Relaxed structures from a DFT study of these cases:
- HfI4 adsorbed on a full inhibitor layer of ethanol (bound by EtOH → C2H5O* + ½ H2; 6.7 per nm²) on bare W(110)
- the reaction [C2H5O]* + HfI4 → I* + [C2H5O]HfI3 at a full inhibitor layer of ethanol (bound by EtOH → C2H5O* + ½ H2; 6.7 per nm²) on bare W(110)
- HfI4 adsorbed on a full inhibitor layer of ethanol (bound by EtOH → C2H5O* + ½ H2; 6.7 per nm²), less one molecule per cell, on bare W(110)
- the reaction HfI4 → HfI3* + I* at a full inhibitor layer of ethanol (bound by EtOH → C2H5O* + ½ H2; 6.7 per nm²), less one molecule per cell, on bare W(110)
- the reaction [C2H5O]* + HfI4 → I* + [C2H5O]HfI3 at a full inhibitor layer of ethanol (bound by EtOH → C2H5O* + ½ H2; 6.7 per nm²), less one molecule per cell, on bare W(110)

They can include metastable forms and reference structures, such as a clean host or a free molecule. Learned potentials proposed many of the starting structures, and made any amorphous part.

A slab (C18H45O9W84), relaxed in r2SCAN+rVV10 with the first 42 atoms held:
156
Lattice="12.9382 0 0 -5.9863 11.47 0 0 0 25" pbc="T T F"
W 3.862 0.273 6
W 11.586 0.819 6
W 6.373 1.365 6
W 1.159 1.912 6
W 8.883 2.458 6
W 3.669 3.004 6
W -1.545 3.55 6
W 6.179 4.096 6
W 0.965 4.643 6
W 8.69 5.189 6
W 3.476 5.735 6
W -1.738 6.281 6
W 5.986 6.827 6
W 0.772 7.374 6
W 8.497 7.92 6
W 3.283 8.466 6
W -1.931 9.012 6
W 5.793 9.558 6
W 0.579 10.104 6
W -4.635 10.651 6
W 3.09 11.197 6
W 0 0 8.235
W 7.724 0.546 8.235
W 2.51 1.092 8.235
W 10.235 1.639 8.235
W 5.021 2.185 8.235
W -0.193 2.731 8.235
W 7.531 3.277 8.235
W 2.317 3.823 8.235
W 10.042 4.37 8.235
W 4.828 4.916 8.235
W -0.386 5.462 8.235
W 7.338 6.008 8.235
W 2.124 6.554 8.235
W -3.09 7.101 8.235
W 4.635 7.647 8.235
W -0.579 8.193 8.235
W 7.145 8.739 8.235
W 1.931 9.285 8.235
W -3.283 9.832 8.235
W 4.441 10.378 8.235
W -0.772 10.924 8.235
W 3.862 0.264 10.503
W 11.579 0.811 10.492
W 6.372 1.363 10.456
W 1.169 1.914 10.473
W 8.896 2.475 10.457
W 3.685 3.029 10.514
W -1.543 3.551 10.473
W 6.188 4.107 10.468
W 0.95 4.639 10.474
W 8.706 5.208 10.48
W 3.468 5.723 10.46
W -1.732 6.289 10.474
W 5.972 6.811 10.461
W 0.759 7.367 10.477
W 8.501 7.925 10.47
W 3.289 8.472 10.47
W -1.937 9.012 10.495
W 5.786 9.55 10.492
W 0.575 10.08 10.465
W -4.638 10.659 10.476
W 3.098 11.18 10.474
W 7.734 0.528 12.513
W 0.068 0.081 12.629
W 5.145 2.201 12.643
W -0.308 2.72 12.649
W 7.504 3.215 12.619
W 2.364 3.835 12.642
W 9.998 4.428 12.613
W 7.34 6.092 12.589
W 2.136 6.473 12.577
W 4.562 7.587 12.586
W 7.058 8.702 12.607
W 2.411 1.057 12.681
W 10.259 1.646 12.685
W -0.381 5.457 12.701
W -3.083 7.191 12.706
W -0.521 8.14 12.668
W 1.941 9.311 12.696
W -3.252 9.878 12.675
W -0.794 10.952 12.685
W 4.343 10.37 12.786
W 4.832 4.892 12.909
O 8.261 4.646 14.02
O 6.236 10.122 13.99
O 4.979 0.887 14.282
O 2.588 2.491 14.262
O -0.258 4.045 14.326
O 0.711 8.792 14.348
O 10.194 0.389 14.397
O -3.335 8.484 14.365
O 5.075 4.91 14.815
H 10.772 3.935 15.11
H 1.348 6.973 15.098
H 6.753 1.412 15.164
H 0.879 1.936 15.25
H 2.434 11.176 15.209
H 8.684 1.454 15.264
H -1.7 9.29 15.339
C 9.172 0.486 15.396
C -1.116 3.88 15.447
C 8.25 5.085 15.402
C 6.306 9.822 15.409
C 5.729 1.159 15.463
C 1.848 2.39 15.484
H 7.431 5.804 15.497
H 4.535 6.793 15.458
C 1.058 7.977 15.465
C -2.474 8.533 15.507
H 6.934 8.93 15.517
H 9.192 5.62 15.563
H -1.977 7.561 15.586
H 3.047 8.754 15.654
H 5.291 9.567 15.723
H -0.974 2.866 15.844
H -5.054 11.19 15.777
H 5.298 2.056 15.92
H 1.669 3.399 15.856
H 2.647 5.277 15.935
C 4.725 5.785 15.861
H 0.113 10.568 15.888
H 12.256 0.406 15.986
H 2.871 0.598 16.052
H -0.964 5.919 16.07
H 0.158 7.843 16.076
H 7.135 3.426 16.165
C 6.881 10.991 16.151
H 8.9 3.237 16.302
C 2.168 8.594 16.286
C 8.073 3.945 16.367
C -0.265 11.451 16.407
C 2.587 1.554 16.497
C -0.832 4.926 16.5
H 5.582 5.857 16.548
C 3.512 5.273 16.603
H 1.862 9.549 16.714
H -3.713 9.814 16.724
C 9.703 0.386 16.809
H 3.493 2.049 16.845
C -3.257 8.825 16.766
H -1.267 11.237 16.779
H 3.683 4.251 16.944
H 0.193 4.848 16.871
H -4.046 8.083 16.914
H 10.429 1.175 17.015
H 4.18 10.89 17.011
H 2.438 7.924 17.104
H 6.934 10.776 17.222
H 6.368 0.186 17.265
H -1.518 4.813 17.344
H 1.945 1.365 17.362
H 8.04 4.34 17.386
H 8.868 0.509 17.505
H 3.295 5.896 17.473
H -2.589 8.794 17.631

A slab (C18H45HfI4O9W84), relaxed in r2SCAN+rVV10 with the first 42 atoms held:
161
Lattice="12.9382 0 0 -5.9863 11.47 0 0 0 30" pbc="T T F"
W 3.862 0.273 6
W 11.586 0.819 6
W 6.373 1.365 6
W 1.159 1.912 6
W 8.883 2.458 6
W 3.669 3.004 6
W -1.545 3.55 6
W 6.179 4.096 6
W 0.965 4.643 6
W 8.69 5.189 6
W 3.476 5.735 6
W -1.738 6.281 6
W 5.986 6.827 6
W 0.772 7.374 6
W 8.497 7.92 6
W 3.283 8.466 6
W -1.931 9.012 6
W 5.793 9.558 6
W 0.579 10.104 6
W -4.635 10.651 6
W 3.09 11.197 6
W 0 0 8.235
W 7.724 0.546 8.235
W 2.51 1.092 8.235
W 10.235 1.639 8.235
W 5.021 2.185 8.235
W -0.193 2.731 8.235
W 7.531 3.277 8.235
W 2.317 3.823 8.235
W 10.042 4.37 8.235
W 4.828 4.916 8.235
W -0.386 5.462 8.235
W 7.338 6.008 8.235
W 2.124 6.554 8.235
W -3.09 7.101 8.235
W 4.635 7.647 8.235
W -0.579 8.193 8.235
W 7.145 8.739 8.235
W 1.931 9.285 8.235
W -3.283 9.832 8.235
W 4.441 10.378 8.235
W -0.772 10.924 8.235
W 6.372 1.358 10.448
W 6.198 4.092 10.439
W 3.869 0.272 10.485
W 11.576 0.809 10.494
W 1.164 1.919 10.476
W 8.895 2.47 10.457
W 3.665 3.011 10.485
W -1.548 3.55 10.479
W 0.955 4.644 10.475
W 8.703 5.205 10.483
W 3.47 5.733 10.458
W -1.729 6.29 10.476
W 5.987 6.834 10.468
W 0.758 7.372 10.483
W 8.495 7.918 10.475
W 3.29 8.467 10.49
W -1.929 9.012 10.481
W 5.782 9.54 10.519
W 0.577 10.074 10.473
W -4.644 10.653 10.477
W 3.094 11.175 10.477
W 7.724 0.535 12.52
W 0.064 0.093 12.629
W 5.107 2.218 12.635
W 7.484 3.2 12.628
W 9.978 4.432 12.62
W 4.831 4.858 12.6
W 7.334 6.022 12.614
W 2.129 6.445 12.583
W -3.247 9.907 12.598
W 2.405 1.064 12.688
W 10.236 1.633 12.688
W -0.315 2.719 12.653
W 2.361 3.783 12.669
W -0.386 5.471 12.708
W -3.059 7.169 12.682
W 4.64 7.639 12.68
W -0.562 8.152 12.697
W 7.123 8.638 12.705
W 1.91 9.325 12.695
W -0.818 10.964 12.682
W 4.34 10.334 12.767
O 8.239 4.572 14.048
O 6.308 10.157 14.028
O -3.889 8.654 14.182
O 4.954 0.921 14.273
O 2.554 2.489 14.298
O -0.267 4.053 14.311
O 10.175 0.31 14.361
O 0.629 8.851 14.366
H 8.222 0.082 15.005
I 3.836 6.111 14.955
H 6.717 1.564 15.108
H 10.795 3.722 15.091
H 1.039 7.023 15.22
H 0.861 2.002 15.344
C 9.236 0.216 15.425
C 5.714 1.24 15.431
C -1.114 3.902 15.444
C 8.215 4.976 15.439
H 8.104 6.063 15.428
H -2.368 9.352 15.374
C 1.83 2.478 15.53
C 0.999 8.078 15.519
C -3.433 9.113 15.477
C 6.19 9.925 15.454
H 5.159 9.608 15.635
H 9.118 2.327 15.704
H 6.146 4.474 15.728
H 6.829 9.07 15.688
H -3.959 10.047 15.688
H 1.653 3.516 15.829
H -1.357 5.993 15.754
H 2.011 8.386 15.808
H 0.219 10.681 15.765
H 11.955 0.524 15.945
H 5.234 2.104 15.901
H 9.194 4.742 15.864
H -0.808 2.996 15.98
H 3.46 10.772 15.996
H -5.324 11.39 16.131
H 2.884 0.746 16.239
C 7.107 4.331 16.224
C 5.8 0.046 16.338
C 9.297 1.437 16.311
H 7.281 3.265 16.349
C -1.024 5.12 16.321
C 6.563 11.138 16.262
H -3.106 7.177 16.363
H -0.979 8.061 16.371
C 2.585 1.732 16.603
H 0.009 5.289 16.629
C -3.653 8.098 16.57
H 8.229 7.855 16.698
C 0.049 8.229 16.688
H -1.167 11.228 16.723
H 10.269 1.535 16.794
H 3.479 2.278 16.91
H 8.533 1.378 17.09
H 6.464 0.236 17.187
H 7.062 4.796 17.213
H -1.642 5.012 17.217
H 0.114 9.202 17.168
H 6.382 10.94 17.322
H 0.297 7.472 17.436
H 1.946 1.609 17.482
H -3.286 8.506 17.515
H 5.862 2.448 18.004
I 5.506 7.652 18.505
I 1.89 5.046 18.998
C 5.863 2.643 19.078
O 5.394 3.967 19.269
H 3.96 1.712 19.445
H 6.897 2.604 19.432
H 5.354 0.641 19.651
Hf 4.442 5.489 19.726
C 4.986 1.656 19.813
H 4.989 1.859 20.885
I 4.592 5.74 22.399

A slab (C16H40IO8W84), relaxed in r2SCAN+rVV10 with the first 42 atoms held:
149
Lattice="12.9382 0 0 -5.9863 11.47 0 0 0 30" pbc="T T F"
W 3.862 0.273 6
W 11.586 0.819 6
W 6.373 1.365 6
W 1.159 1.912 6
W 8.883 2.458 6
W 3.669 3.004 6
W -1.545 3.55 6
W 6.179 4.096 6
W 0.965 4.643 6
W 8.69 5.189 6
W 3.476 5.735 6
W -1.738 6.281 6
W 5.986 6.827 6
W 0.772 7.374 6
W 8.497 7.92 6
W 3.283 8.466 6
W -1.931 9.012 6
W 5.793 9.558 6
W 0.579 10.104 6
W -4.635 10.651 6
W 3.09 11.197 6
W 0 0 8.235
W 7.724 0.546 8.235
W 2.51 1.092 8.235
W 10.235 1.639 8.235
W 5.021 2.185 8.235
W -0.193 2.731 8.235
W 7.531 3.277 8.235
W 2.317 3.823 8.235
W 10.042 4.37 8.235
W 4.828 4.916 8.235
W -0.386 5.462 8.235
W 7.338 6.008 8.235
W 2.124 6.554 8.235
W -3.09 7.101 8.235
W 4.635 7.647 8.235
W -0.579 8.193 8.235
W 7.145 8.739 8.235
W 1.931 9.285 8.235
W -3.283 9.832 8.235
W 4.441 10.378 8.235
W -0.772 10.924 8.235
W 6.371 1.357 10.448
W 6.197 4.093 10.44
W 3.869 0.271 10.485
W 11.575 0.809 10.494
W 1.163 1.918 10.475
W 8.895 2.47 10.457
W 3.665 3.01 10.485
W -1.548 3.551 10.48
W 0.956 4.644 10.476
W 8.703 5.204 10.483
W 3.47 5.733 10.459
W -1.729 6.29 10.477
W 5.988 6.833 10.467
W 0.759 7.372 10.485
W 8.496 7.917 10.473
W 3.291 8.467 10.49
W -1.928 9.012 10.481
W 5.783 9.541 10.518
W 0.576 10.074 10.473
W -4.643 10.653 10.477
W 3.093 11.175 10.476
W 7.724 0.537 12.52
W 0.064 0.092 12.628
W 5.107 2.217 12.635
W 7.482 3.199 12.628
W 9.978 4.432 12.625
W 4.828 4.857 12.603
W 7.336 6.02 12.613
W 2.133 6.445 12.586
W -3.246 9.905 12.599
W 2.405 1.062 12.688
W 10.237 1.633 12.686
W -0.316 2.72 12.654
W 2.362 3.783 12.666
W -0.384 5.472 12.71
W -3.059 7.167 12.681
W 4.645 7.641 12.675
W -0.563 8.152 12.697
W 7.126 8.636 12.7
W 1.906 9.326 12.695
W -0.817 10.963 12.684
W 4.338 10.334 12.764
O 6.303 10.151 14.024
O 8.233 4.56 14.057
O -3.884 8.649 14.183
O 4.952 0.918 14.27
O 2.55 2.486 14.296
O -0.264 4.056 14.313
O 10.174 0.303 14.357
O 0.606 8.872 14.37
H 8.211 0.112 14.982
I 3.871 6.146 14.967
H 6.698 1.582 15.124
H 10.784 3.837 15.1
H 1.036 7.04 15.203
H 0.849 2.013 15.332
C 9.225 0.22 15.412
C 5.696 1.248 15.439
C -1.11 3.906 15.446
C 8.157 4.978 15.442
H 8.002 6.059 15.414
H -2.356 9.329 15.372
C 6.193 9.916 15.449
C 1.826 2.469 15.527
C 0.999 8.093 15.51
C -3.42 9.086 15.48
H 6.12 4.345 15.649
H 5.161 9.609 15.638
H 9.146 2.331 15.709
H 6.831 9.06 15.679
H -3.945 10.014 15.716
H 1.666 3.505 15.838
H 2.017 8.4 15.779
H 0.271 10.71 15.812
H 5.205 2.105 15.906
H -0.879 2.946 15.921
H 9.137 4.792 15.893
H -1.154 5.989 15.877
H 11.952 0.509 15.961
H 3.423 10.765 15.974
H -5.315 11.393 16.069
H 2.851 0.711 16.207
C 7.055 4.299 16.21
C 6.582 11.13 16.249
C 9.3 1.432 16.309
H -3.098 7.125 16.305
C 5.787 0.061 16.354
H 7.287 3.258 16.418
C -0.918 5.058 16.396
H -0.961 8.082 16.4
C 2.564 1.692 16.59
C -3.627 8.047 16.554
H 0.116 5.111 16.743
H 8.254 7.815 16.7
C 0.074 8.238 16.699
H -1.187 11.203 16.683
H 10.27 1.505 16.803
H 3.464 2.213 16.916
H 8.528 1.379 17.079
H 6.386 0.293 17.238
H 6.915 4.819 17.162
H 0.155 9.205 17.187
H -1.573 4.959 17.267
H 6.453 10.926 17.315
H 0.327 7.469 17.433
H 1.917 1.555 17.461
H -3.228 8.426 17.498

A slab (C18H45O9W84), relaxed in r2SCAN+rVV10 with the first 42 atoms held:
156
Lattice="12.9382 0 0 -5.9863 11.47 0 0 0 25" pbc="T T F"
W 3.862 0.273 6
W 11.586 0.819 6
W 6.373 1.365 6
W 1.159 1.912 6
W 8.883 2.458 6
W 3.669 3.004 6
W -1.545 3.55 6
W 6.179 4.096 6
W 0.965 4.643 6
W 8.69 5.189 6
W 3.476 5.735 6
W -1.738 6.281 6
W 5.986 6.827 6
W 0.772 7.374 6
W 8.497 7.92 6
W 3.283 8.466 6
W -1.931 9.012 6
W 5.793 9.558 6
W 0.579 10.104 6
W -4.635 10.651 6
W 3.09 11.197 6
W 0 0 8.235
W 7.724 0.546 8.235
W 2.51 1.092 8.235
W 10.235 1.639 8.235
W 5.021 2.185 8.235
W -0.193 2.731 8.235
W 7.531 3.277 8.235
W 2.317 3.823 8.235
W 10.042 4.37 8.235
W 4.828 4.916 8.235
W -0.386 5.462 8.235
W 7.338 6.008 8.235
W 2.124 6.554 8.235
W -3.09 7.101 8.235
W 4.635 7.647 8.235
W -0.579 8.193 8.235
W 7.145 8.739 8.235
W 1.931 9.285 8.235
W -3.283 9.832 8.235
W 4.441 10.378 8.235
W -0.772 10.924 8.235
W 8.887 2.458 10.447
W 3.858 0.265 10.497
W 11.577 0.803 10.481
W 6.377 1.373 10.459
W 1.162 1.909 10.485
W 3.66 3.001 10.483
W -1.546 3.545 10.474
W 6.185 4.107 10.457
W 0.96 4.635 10.48
W 8.696 5.195 10.476
W 3.485 5.757 10.476
W -1.729 6.295 10.469
W 5.994 6.837 10.467
W 0.764 7.367 10.479
W 8.502 7.911 10.474
W 3.285 8.475 10.474
W -1.934 9.009 10.482
W 5.767 9.525 10.522
W 0.568 10.083 10.465
W -4.638 10.65 10.472
W 3.093 11.181 10.479
W 7.71 0.554 12.521
W 10.031 4.382 12.545
W 0.058 0.053 12.621
W 5.095 2.211 12.625
W -0.305 2.697 12.648
W 4.808 4.879 12.575
W 2.126 6.474 12.571
W 7.087 8.661 12.596
W -3.233 9.851 12.647
W 2.407 1.031 12.701
W 10.246 1.661 12.686
W 7.489 3.27 12.678
W 2.412 3.815 12.688
W -0.35 5.459 12.702
W 7.352 6.035 12.663
W -3.1 7.101 12.688
W -0.546 8.144 12.665
W 1.917 9.319 12.678
W -0.812 10.948 12.667
W 4.317 10.36 12.754
W 4.579 7.613 12.887
O 6.346 10.115 14.04
O 10.152 0.343 14.327
O 4.902 0.911 14.259
O 2.474 2.448 14.284
O -0.242 4.057 14.3
O 7.245 4.653 14.304
O -3.434 8.53 14.311
O 0.704 8.745 14.327
O 4.541 7.593 14.82
H 8.173 0.212 14.94
H 10.79 3.826 15.036
H 1.419 6.933 15.056
H 6.644 1.509 15.171
H 0.737 2.019 15.277
H -1.643 8.621 15.339
H -5.007 10.117 15.321
C 9.194 0.245 15.372
C -1.115 3.915 15.415
H 9.008 4.477 15.358
C 0.988 7.885 15.43
C 6.856 9.943 15.388
C 5.624 1.204 15.453
C 1.744 2.379 15.511
C 7.992 4.868 15.501
H 6.274 6.739 15.482
C -2.71 8.81 15.509
H 4.846 5.71 15.574
H 8.093 5.946 15.656
C 5.205 6.741 15.726
H 6.685 8.897 15.653
H -2.806 9.882 15.716
H 9.189 2.335 15.809
H -1.248 5.997 15.841
H 0.021 10.608 15.819
H 5.151 2.077 15.914
H -0.89 2.965 15.911
H 1.671 3.394 15.912
H 0.035 7.626 15.9
H 3.341 10.75 15.865
H 12.28 0.434 16.045
H 2.542 0.462 16.022
H 2.896 8.683 15.984
C 9.33 1.392 16.34
C 5.65 0.009 16.373
C -0.979 5.077 16.363
C 1.913 8.532 16.429
C 6.234 10.872 16.394
C 2.391 1.436 16.494
H 7.22 3.143 16.537
H -3.132 6.931 16.472
H 5.192 10.623 16.585
C 7.318 4.216 16.688
H 0.046 5.17 16.729
C -3.236 7.997 16.67
H 10.316 1.398 16.805
H 3.353 1.808 16.845
H 6.321 4.627 16.847
H 1.51 9.48 16.784
H -1.327 11.256 16.77
H 8.648 8.212 16.856
H 8.577 1.313 17.128
H 6.323 0.192 17.214
H -1.647 4.949 17.218
C 4.997 7.17 17.168
H 2.022 7.87 17.291
H 5.212 8.234 17.289
H 6.786 10.784 17.334
H 1.735 1.308 17.359
H 3.976 6.991 17.499
H 7.913 4.384 17.59
H -2.67 8.234 17.575
H 5.671 6.612 17.822

A slab (C18H45HfI4O9W84), relaxed in r2SCAN+rVV10 with the first 42 atoms held:
161
Lattice="12.9382 0 0 -5.9863 11.47 0 0 0 30" pbc="T T F"
W 3.862 0.273 6
W 11.586 0.819 6
W 6.373 1.365 6
W 1.159 1.912 6
W 8.883 2.458 6
W 3.669 3.004 6
W -1.545 3.55 6
W 6.179 4.096 6
W 0.965 4.643 6
W 8.69 5.189 6
W 3.476 5.735 6
W -1.738 6.281 6
W 5.986 6.827 6
W 0.772 7.374 6
W 8.497 7.92 6
W 3.283 8.466 6
W -1.931 9.012 6
W 5.793 9.558 6
W 0.579 10.104 6
W -4.635 10.651 6
W 3.09 11.197 6
W 0 0 8.235
W 7.724 0.546 8.235
W 2.51 1.092 8.235
W 10.235 1.639 8.235
W 5.021 2.185 8.235
W -0.193 2.731 8.235
W 7.531 3.277 8.235
W 2.317 3.823 8.235
W 10.042 4.37 8.235
W 4.828 4.916 8.235
W -0.386 5.462 8.235
W 7.338 6.008 8.235
W 2.124 6.554 8.235
W -3.09 7.101 8.235
W 4.635 7.647 8.235
W -0.579 8.193 8.235
W 7.145 8.739 8.235
W 1.931 9.285 8.235
W -3.283 9.832 8.235
W 4.441 10.378 8.235
W -0.772 10.924 8.235
W 3.863 0.29 10.471
W 11.6 0.83 10.503
W 6.376 1.381 10.457
W 1.16 1.889 10.507
W 8.885 2.462 10.464
W 3.67 3.016 10.481
W -1.529 3.549 10.469
W 6.199 4.123 10.488
W 0.969 4.641 10.476
W 8.694 5.182 10.466
W 3.5 5.759 10.467
W -1.726 6.297 10.471
W 5.996 6.841 10.452
W 0.772 7.361 10.475
W 8.489 7.887 10.495
W 3.268 8.458 10.456
W -1.942 9.012 10.47
W 5.782 9.544 10.51
W 0.57 10.099 10.462
W -4.644 10.651 10.489
W 3.089 11.201 10.45
W 7.655 0.541 12.612
W 10.264 1.681 12.639
W 7.552 3.32 12.635
W 2.42 3.876 12.613
W 10.049 4.356 12.573
W 4.902 5.049 12.572
W 2.112 6.519 12.613
W -3.055 7.028 12.618
W 7.105 8.725 12.624
W 1.912 9.367 12.612
W -3.17 9.85 12.625
W 4.328 10.369 12.575
W -0.774 10.965 12.58
W 2.465 0.986 12.676
W 5.044 2.217 12.705
W -0.19 2.711 12.703
W -0.36 5.374 12.695
W -0.562 8.142 12.677
W 0.076 0.023 12.806
W 4.622 7.705 12.849
W 7.401 6.02 12.915
O 3.253 2.434 14.012
O 10.858 0.195 14.113
O 1.25 8.003 14.072
O -2.282 8.303 14.12
O 7.046 9.959 14.34
O -0.102 4.115 14.379
O 7.477 5.962 14.831
O 4.44 7.906 14.766
I 6.831 1.929 15.027
H -4.014 10.322 15.075
H 11.117 3.433 15.303
H 3.373 10.882 15.28
C 3.184 2.729 15.43
C -4.948 9.832 15.397
C 4.396 11.261 15.415
C -0.937 4.041 15.539
H 9.399 5.644 15.466
C -2.086 8.077 15.524
C 1.495 8.101 15.495
H 8.192 8.764 15.528
H 2.266 3.301 15.587
H -1.321 7.298 15.611
H 2.476 8.561 15.616
H 4.042 3.369 15.656
H -0.915 9.882 15.655
H 5.033 10.433 15.722
H -1.293 5.051 15.771
C 8.366 5.504 15.821
H 2.296 6.121 15.755
H 0.536 6.209 15.843
H 6.203 7.812 15.794
H 5.212 6.372 15.894
C 5.17 7.469 15.893
H -3.011 7.682 15.946
H 0.735 8.761 15.911
H 2.313 0.857 15.98
H 4.084 0.88 16.032
H 8.23 4.423 15.956
H 9.756 1.743 16.062
C 1.456 6.726 16.114
C 3.184 1.461 16.237
C -1.662 9.338 16.241
C 10.402 0.928 16.398
H 0.254 2.495 16.448
H -2.498 10.011 16.422
H 0.268 0.021 16.531
H 11.409 1.314 16.535
C -0.163 3.472 16.707
C -5.44 10.447 16.687
H 0.66 4.131 16.992
H 8.158 7.306 17.018
C 8.133 6.221 17.139
H 6.636 9.91 17.085
H 1.508 6.795 17.204
C 4.572 7.975 17.194
H -1.222 9.067 17.204
H 4.428 9.057 17.175
H 3.15 1.706 17.302
H 10.03 0.579 17.365
H 3.612 7.508 17.41
H -4.647 10.414 17.44
H -0.82 3.35 17.572
H 7.162 5.955 17.561
H -0.751 11.298 17.777
H 8.903 5.937 17.859
H 5.249 7.738 18.02
I 4.604 4.453 18.672
C -0.657 11.242 18.864
H 0.103 10.493 19.104
H -2.338 9.945 19.196
H 3.258 0.2 19.266
O 5.807 1.027 19.306
I 8.868 3.098 19.318
C -1.978 10.921 19.525
Hf 6.265 2.715 19.897
H -1.867 10.899 20.61
I 5.865 2.761 22.556

A slab (C16H40IO8W84), relaxed in r2SCAN+rVV10 with the first 42 atoms held:
149
Lattice="12.9382 0 0 -5.9863 11.47 0 0 0 30" pbc="T T F"
W 3.862 0.273 6
W 11.586 0.819 6
W 6.373 1.365 6
W 1.159 1.912 6
W 8.883 2.458 6
W 3.669 3.004 6
W -1.545 3.55 6
W 6.179 4.096 6
W 0.965 4.643 6
W 8.69 5.189 6
W 3.476 5.735 6
W -1.738 6.281 6
W 5.986 6.827 6
W 0.772 7.374 6
W 8.497 7.92 6
W 3.283 8.466 6
W -1.931 9.012 6
W 5.793 9.558 6
W 0.579 10.104 6
W -4.635 10.651 6
W 3.09 11.197 6
W 0 0 8.235
W 7.724 0.546 8.235
W 2.51 1.092 8.235
W 10.235 1.639 8.235
W 5.021 2.185 8.235
W -0.193 2.731 8.235
W 7.531 3.277 8.235
W 2.317 3.823 8.235
W 10.042 4.37 8.235
W 4.828 4.916 8.235
W -0.386 5.462 8.235
W 7.338 6.008 8.235
W 2.124 6.554 8.235
W -3.09 7.101 8.235
W 4.635 7.647 8.235
W -0.579 8.193 8.235
W 7.145 8.739 8.235
W 1.931 9.285 8.235
W -3.283 9.832 8.235
W 4.441 10.378 8.235
W -0.772 10.924 8.235
W 3.862 0.287 10.468
W 11.592 0.814 10.495
W 6.37 1.383 10.455
W 1.165 1.9 10.479
W 8.882 2.456 10.467
W 3.661 3.021 10.473
W -1.536 3.541 10.471
W 6.191 4.124 10.486
W 0.963 4.646 10.484
W 8.691 5.178 10.465
W 3.493 5.768 10.473
W -1.72 6.289 10.479
W 5.994 6.841 10.455
W 0.768 7.358 10.489
W 8.494 7.884 10.486
W 3.278 8.472 10.469
W -1.938 9.006 10.472
W 5.778 9.534 10.516
W 0.567 10.097 10.458
W -4.638 10.647 10.468
W 3.095 11.204 10.469
W 7.616 0.554 12.596
W 7.535 3.326 12.631
W 2.405 3.883 12.605
W 10.032 4.348 12.574
W 4.888 5.047 12.571
W 2.091 6.523 12.627
W -3.062 7.024 12.61
W 7.124 8.718 12.609
W 1.919 9.373 12.602
W -3.17 9.831 12.636
W -0.778 10.958 12.581
W 0.107 0.03 12.682
W 2.481 0.98 12.659
W 10.258 1.652 12.684
W 5.015 2.218 12.705
W -0.221 2.657 12.667
W -0.375 5.357 12.728
W -0.562 8.135 12.701
W 4.313 10.402 12.678
W 7.393 6.029 12.904
W 4.615 7.689 12.863
O 3.183 2.424 14.026
O 1.24 8.068 14.096
O -2.363 8.337 14.108
O 6.762 10.064 14.225
O 10.382 0.257 14.315
O -0.147 3.975 14.369
O 7.485 5.995 14.84
O 4.503 7.852 14.764
I 6.677 2.034 15.023
H 10.873 3.649 15.079
H -4.386 10.196 15.206
H 2.635 11.244 15.276
C 2.99 2.67 15.443
C -1.02 3.585 15.431
H 5.084 5.271 15.421
C 7.503 9.969 15.442
H 1.995 3.117 15.543
H 9.421 5.665 15.451
C -2.496 8.148 15.524
C 1.546 8.369 15.478
H 2.63 8.471 15.532
C 3.69 11.425 15.52
H -0.83 2.525 15.633
H 3.744 3.405 15.732
H 8.313 4.328 15.703
H -3.558 8.007 15.732
H 1.093 9.339 15.707
C 8.393 5.421 15.757
H -1.977 7.216 15.767
H 7.442 8.93 15.784
H 2.35 0.687 15.908
H 4.098 10.481 15.902
H 3.483 5.758 16.014
H 1.358 6.3 15.99
C 4.957 7.332 15.992
H 6.044 7.419 16.038
H -0.891 9.498 16.015
H 0 0.46 16.101
H 4.089 0.956 16.134
H 9.49 2.014 16.106
H -2.49 10.228 16.074
C 3.1 1.403 16.243
C 4.556 5.883 16.161
C -1.932 9.318 16.288
H -0.042 7.275 16.437
C 1.044 7.272 16.376
C 9.809 1.063 16.538
H -1.109 5.446 16.508
C 6.982 10.912 16.497
C -0.829 4.407 16.681
H 4.524 7.947 16.795
H 5.98 10.629 16.818
H 10.836 1.171 16.888
H 0.207 4.38 17.027
H 4.824 5.521 17.158
C 8.121 5.887 17.173
H 2.929 1.626 17.299
H 8.159 6.976 17.254
H 9.171 0.849 17.399
H 1.445 7.395 17.386
H -1.981 9.118 17.362
H -5.296 10.894 17.368
H -1.469 4.009 17.473
H 7.137 5.556 17.509
H 8.871 5.47 17.85
